Relaxed structures: I41/amd ScVO4(100) on I41/amd HfSiO4(100)

1 cell of ScVO4(100) on 1 of HfSiO4(100), with [001] along [001]; the film is strained by −2.5% and −3.2% in the plane and +2.2% along its normal. The learned potential PET-MAD placed the film on the substrate, for up to three pairs of terminations. DFT then relaxed up to 6 Å on each side of the interface, with the rest of the substrate held and the rest of the film rigid, and the same atoms of each slab alone.

The strained slab of I41/amd ScVO4(100) alone (48 O, 12 Sc and 12 V atoms), relaxed in r2SCAN+rVV10:
72
Lattice="5.9625 0 0 0 6.557 0 0 0 33.6" pbc="T T F"
O 5.721 0.005 6.91
O 4.705 3.282 6.91
O 3.373 1.265 8.044
O 1.089 2.022 8.046
O 1.09 4.544 8.045
O 3.372 5.301 8.044
V 4.547 0.004 8.076
V 5.877 3.283 8.077
Sc 1.518 0.004 8.259
Sc 2.945 3.283 8.259
O 5.499 0.004 9.494
O 4.923 3.283 9.494
O 1.878 0.005 10.302
O 2.582 3.284 10.303
V 2.934 0.006 11.626
Sc 5.888 0.006 11.591
O 4.038 1.287 11.63
O 0.421 2.003 11.629
V 1.525 3.285 11.626
Sc 4.534 3.284 11.59
O 0.421 4.565 11.628
O 4.038 5.282 11.63
O 1.896 0.005 12.944
O 2.561 3.286 12.944
O 5.543 0.006 13.735
O 4.877 3.285 13.736
Sc 1.535 0.006 15.07
V 4.509 0.007 15.069
O 3.382 1.27 15.067
O 1.071 2.019 15.065
Sc 2.922 3.284 15.07
V 5.912 3.285 15.07
O 1.073 4.551 15.074
O 3.388 5.298 15.072
O 5.543 0.008 16.405
O 4.877 3.284 16.404
O 1.896 0.006 17.196
O 2.562 3.285 17.195
V 2.93 0.007 18.53
Sc 5.904 0.006 18.53
O 4.055 1.272 18.534
O 0.406 2.019 18.533
V 1.527 3.286 18.53
Sc 4.516 3.284 18.53
O 0.4 4.549 18.527
O 4.052 5.297 18.526
O 1.896 0.005 19.865
O 2.561 3.286 19.865
O 5.543 0.006 20.656
O 4.877 3.285 20.656
Sc 1.555 0.006 22.005
V 4.507 0.006 21.974
O 3.4 1.283 21.97
O 1.058 2.005 21.966
Sc 2.91 3.284 22.001
V 5.918 3.284 21.972
O 1.06 4.563 21.971
O 3.404 5.284 21.973
O 5.559 0.007 23.301
O 4.87 3.282 23.301
O 1.938 0.005 24.11
O 2.526 3.277 24.105
Sc 5.937 0.003 25.333
Sc 4.494 3.281 25.337
V 2.904 0.004 25.522
V 1.565 3.281 25.52
O 4.073 1.264 25.575
O 0.396 2.022 25.576
O 0.395 4.542 25.57
O 4.072 5.3 25.571
O 1.729 0.002 26.686
O 2.742 3.284 26.683
